Relaxed structures from a DFT study of gaseous PtF; name: platinum monofluoride

They can include metastable forms and fragments. An ion may have rearranged or come apart. Learned potentials proposed many of the starting structures.

The neutral form of PtF (1 F and 1 Pt atoms, doublet), relaxed in ωB97X-D3(BJ):
2
pbc="F F F"
Pt -0.004 -0.344 -0.888
F 0.004 0.344 0.888

The cation of PtF (1 F and 1 Pt atoms, charge +1, triplet), relaxed in ωB97X-D3(BJ):
2
pbc="F F F"
Pt -0.005 -0.346 -0.846
F 0.005 0.346 0.846

The anion of PtF (1 F and 1 Pt atoms, charge -1, singlet), relaxed in ωB97X-D3(BJ):
2
pbc="F F F"
Pt -0.005 -0.372 -0.888
F 0.005 0.372 0.888
